Relaxed structures: R-3m Sb2Te3(0001) on I41/amd TbAsO4(100)

6 cells of Sb2Te3(0001) on 2 of TbAsO4(100), with [10-10] along [010]; the film is strained by −1.6% and −4.7% in the plane and +3.3% along its normal. The learned potential PET-MAD placed the film on the substrate, for up to three pairs of terminations. DFT then relaxed up to 6 Å on each side of the interface, with the rest of the substrate held and the rest of the film rigid, and the same atoms of each slab alone.

The interface (24 As, 96 O, 36 Sb, 24 Tb and 54 Te atoms), relaxed in r2SCAN+rVV10:
234
Lattice="0 7.066 0 -12.6374 0 0 0 0 64.8" pbc="T T F"
O -6.731 0.002 6.574
O -0.412 0.002 6.574
O -7.489 3.531 6.574
O -1.171 3.531 6.574
O -9.056 1.259 7.75
O -2.737 1.259 7.75
O -11.481 2.274 7.747
O -5.162 2.274 7.747
O -11.482 4.794 7.744
O -5.163 4.794 7.744
O -9.056 5.807 7.747
O -2.737 5.807 7.747
As -7.903 0 7.753
As -1.584 0 7.753
As -12.634 3.533 7.75
As -6.316 3.533 7.75
Tb -11.143 0 7.902
Tb -4.824 0 7.902
Tb -9.395 3.534 7.904
Tb -3.077 3.534 7.904
O -6.877 0 9.133
O -0.558 0 9.133
O -7.341 3.534 9.132
O -1.022 3.534 9.132
O -9.945 3.537 10.08
O -3.627 3.537 10.08
O -10.594 7.064 10.08
O -4.275 7.064 10.08
Tb -6.334 0.001 11.347
Tb -0.016 0.001 11.347
Tb -7.882 3.534 11.346
Tb -1.563 3.534 11.346
As -9.482 0 11.356
As -3.163 0 11.356
O -8.394 1.288 11.36
O -2.076 1.288 11.36
O -12.144 2.246 11.361
O -5.825 2.246 11.361
As -11.055 3.533 11.358
As -4.736 3.533 11.358
O -12.145 4.819 11.364
O -5.826 4.819 11.364
O -8.392 5.78 11.361
O -2.073 5.78 11.361
O -10.58 0 12.634
O -4.261 0 12.634
O -9.956 3.533 12.634
O -3.637 3.533 12.634
O -6.797 0 13.594
O -0.478 0 13.594
O -7.42 3.533 13.594
O -1.101 3.533 13.594
Tb -11.058 0 14.88
As -7.898 0 14.88
Tb -4.739 0 14.88
As -1.58 0 14.88
O -9 1.287 14.88
O -2.681 1.287 14.88
O -11.536 2.246 14.88
O -5.217 2.246 14.88
Tb -9.478 3.533 14.88
As -6.319 3.533 14.88
Tb -3.159 3.533 14.88
As 0 3.533 14.88
O -11.536 4.82 14.88
O -5.217 4.82 14.88
O -9 5.779 14.88
O -2.681 5.779 14.88
O -6.797 0 16.168
O -0.478 0 16.168
O -7.42 3.533 16.168
O -1.101 3.533 16.168
O -10.58 0 17.127
O -4.261 0 17.127
O -9.956 3.533 17.127
O -3.637 3.533 17.127
As -9.478 0 18.413
Tb -6.319 0 18.413
As -3.159 0 18.413
Tb 0 0 18.413
O -8.377 1.287 18.413
O -2.058 1.287 18.413
O -12.159 2.246 18.413
O -5.841 2.246 18.413
As -11.058 3.533 18.413
Tb -7.898 3.533 18.413
As -4.739 3.533 18.413
Tb -1.58 3.533 18.413
O -12.159 4.82 18.413
O -5.841 4.82 18.413
O -8.377 5.779 18.413
O -2.058 5.779 18.413
O -10.58 0 19.701
O -4.261 0 19.701
O -9.956 3.533 19.701
O -3.637 3.533 19.701
O -6.797 0 20.66
O -0.478 0 20.66
O -7.42 3.533 20.66
O -1.101 3.533 20.66
Tb -11.044 0.002 21.944
As -7.889 0 21.942
Tb -4.725 0.003 21.946
As -1.571 0.005 21.942
O -8.982 1.285 21.946
O -2.661 1.29 21.936
O -5.238 2.247 21.937
O -11.554 2.252 21.948
Tb -9.492 3.536 21.946
As -6.328 3.533 21.942
Tb -3.173 3.535 21.944
As -0.009 3.538 21.942
O -11.556 4.823 21.936
O -5.235 4.818 21.946
O -8.979 5.78 21.937
O -2.664 5.786 21.948
O -0.463 0.017 23.222
O -7.436 3.524 23.223
O -1.117 3.55 23.223
O -6.782 7.057 23.223
O -4.197 0.053 24.174
O -3.702 3.499 24.167
O -10.02 3.581 24.174
O -10.515 7.028 24.167
Tb -12.575 0.013 25.423
Tb -6.257 0.006 25.426
Tb -7.961 3.534 25.425
Tb -1.642 3.552 25.425
As -9.476 0.015 25.525
As -3.157 0.005 25.53
O -8.325 1.268 25.457
O -12.214 2.281 25.467
As -11.061 3.531 25.531
As -4.742 3.555 25.523
O -5.896 4.805 25.461
O -2.006 5.819 25.462
O -2.02 1.275 25.606
O -5.876 2.281 25.598
O -12.194 4.804 25.599
O -8.339 5.811 25.604
O -10.629 0.086 26.724
O -9.911 3.459 26.734
O -3.592 3.634 26.724
O -4.307 7.005 26.734
Te -7.928 1.785 29.127
Te -1.61 5.306 29.13
Te -12.231 1.78 29.158
Te -3.753 1.782 29.222
Te -10.06 5.329 29.217
Te -5.921 5.31 29.151
Sb -10.079 0.621 30.89
Sb -5.862 0.638 30.917
Sb -1.655 0.65 30.941
Sb -3.753 4.149 30.888
Sb -12.18 4.178 30.918
Sb -7.975 4.18 30.928
Te -1.666 3.034 32.922
Te -12.161 6.569 32.941
Te -7.987 6.566 32.943
Te -10.084 3.039 33.011
Te -5.842 3.034 32.951
Te -3.763 6.569 33.003
Sb -12.182 1.906 35.002
Sb -7.97 1.906 35.002
Sb -3.757 1.906 35.002
Sb -10.076 5.439 35.002
Sb -5.863 5.439 35.002
Sb -1.651 5.439 35.002
Te -10.077 0.744 36.759
Te -5.865 0.744 36.759
Te -1.652 0.744 36.759
Te -12.183 4.277 36.759
Te -7.971 4.277 36.759
Te -3.759 4.277 36.759
Te -10.077 3.033 39.888
Te -5.864 3.033 39.888
Te -1.652 3.033 39.888
Te -12.183 6.566 39.888
Te -7.971 6.566 39.888
Te -3.758 6.566 39.888
Sb -12.182 1.872 41.644
Sb -7.969 1.872 41.644
Sb -3.757 1.872 41.644
Sb -10.075 5.405 41.644
Sb -5.863 5.405 41.644
Sb -1.65 5.405 41.644
Te -10.077 0.711 43.686
Te -5.865 0.711 43.686
Te -1.652 0.711 43.686
Te -12.184 4.244 43.686
Te -7.971 4.244 43.686
Te -3.759 4.244 43.686
Sb -10.076 3.084 45.727
Sb -5.863 3.084 45.727
Sb -1.651 3.084 45.727
Sb -12.182 6.617 45.727
Sb -7.97 6.617 45.727
Sb -3.757 6.617 45.727
Te -12.183 1.922 47.484
Te -7.971 1.922 47.484
Te -3.759 1.922 47.484
Te -10.077 5.455 47.484
Te -5.865 5.455 47.484
Te -1.652 5.455 47.484
Te -10.077 0.677 50.614
Te -5.864 0.677 50.614
Te -1.652 0.677 50.614
Te -12.183 4.21 50.614
Te -7.971 4.21 50.614
Te -3.758 4.21 50.614
Sb -10.075 3.049 52.369
Sb -5.863 3.049 52.369
Sb -1.65 3.049 52.369
Sb -12.182 6.582 52.369
Sb -7.969 6.582 52.369
Sb -3.757 6.582 52.369
Te -12.182 1.911 54.404
Te -7.97 1.911 54.404
Te -3.757 1.911 54.404
Te -10.076 5.444 54.404
Te -5.863 5.444 54.404
Te -1.651 5.444 54.404
Sb -10.072 0.77 56.438
Sb -5.859 0.77 56.438
Sb -1.647 0.77 56.438
Sb -12.178 4.303 56.438
Sb -7.965 4.303 56.438
Sb -3.753 4.303 56.438
Te -10.072 3.149 58.19
Te -5.859 3.149 58.19
Te -1.647 3.149 58.19
Te -12.178 6.682 58.19
Te -7.966 6.682 58.19
Te -3.753 6.682 58.19

The strained slab of R-3m Sb2Te3(0001) alone (36 Sb and 54 Te atoms), relaxed in r2SCAN+rVV10:
90
Lattice="0 7.066 0 -12.6374 0 0 0 0 43.2" pbc="T T F"
Te -12.189 1.807 7.094
Te -7.973 1.809 7.095
Te -3.761 1.804 7.093
Te -10.083 5.337 7.095
Te -5.867 5.338 7.096
Te -1.657 5.338 7.096
Sb -10.077 0.656 8.845
Sb -5.862 0.655 8.846
Sb -1.651 0.655 8.847
Sb -12.182 4.187 8.848
Sb -7.97 4.188 8.847
Sb -3.758 4.184 8.847
Te -10.079 3.044 10.887
Te -5.868 3.045 10.887
Te -1.654 3.045 10.888
Te -12.186 6.579 10.888
Te -7.972 6.58 10.886
Te -3.761 6.575 10.886
Sb -12.186 1.907 12.919
Sb -7.973 1.907 12.919
Sb -3.761 1.907 12.919
Sb -10.08 5.44 12.919
Sb -5.867 5.44 12.919
Sb -1.655 5.44 12.919
Te -10.081 0.745 14.676
Te -5.869 0.745 14.676
Te -1.656 0.745 14.676
Te -12.187 4.278 14.676
Te -7.975 4.278 14.676
Te -3.763 4.278 14.676
Te -10.081 3.034 17.805
Te -5.868 3.034 17.805
Te -1.656 3.034 17.805
Te -12.187 6.567 17.805
Te -7.975 6.567 17.805
Te -3.762 6.567 17.805
Sb -12.186 1.873 19.561
Sb -7.973 1.873 19.561
Sb -3.761 1.873 19.561
Sb -10.079 5.406 19.561
Sb -5.867 5.406 19.561
Sb -1.654 5.406 19.561
Te -10.081 0.712 21.604
Te -5.869 0.712 21.604
Te -1.656 0.712 21.604
Te -12.188 4.245 21.604
Te -7.975 4.245 21.604
Te -3.763 4.245 21.604
Sb -10.08 3.085 23.645
Sb -5.867 3.085 23.645
Sb -1.655 3.085 23.645
Sb -12.186 6.618 23.645
Sb -7.973 6.618 23.645
Sb -3.761 6.618 23.645
Te -12.187 1.923 25.401
Te -7.975 1.923 25.401
Te -3.763 1.923 25.401
Te -10.081 5.456 25.401
Te -5.869 5.456 25.401
Te -1.656 5.456 25.401
Te -10.081 0.678 28.531
Te -5.868 0.678 28.531
Te -1.656 0.678 28.531
Te -12.187 4.211 28.531
Te -7.975 4.211 28.531
Te -3.762 4.211 28.531
Sb -10.079 3.05 30.287
Sb -5.867 3.05 30.287
Sb -1.654 3.05 30.287
Sb -12.186 6.583 30.287
Sb -7.973 6.583 30.287
Sb -3.761 6.583 30.287
Te -12.186 1.912 32.321
Te -7.974 1.912 32.321
Te -3.761 1.912 32.321
Te -10.08 5.445 32.321
Te -5.867 5.445 32.321
Te -1.655 5.445 32.321
Sb -10.076 0.771 34.356
Sb -5.863 0.771 34.356
Sb -1.651 0.771 34.356
Sb -12.182 4.304 34.356
Sb -7.97 4.304 34.356
Sb -3.757 4.304 34.356
Te -10.076 3.15 36.107
Te -5.863 3.15 36.107
Te -1.651 3.15 36.107
Te -12.182 6.683 36.107
Te -7.97 6.683 36.107
Te -3.757 6.683 36.107
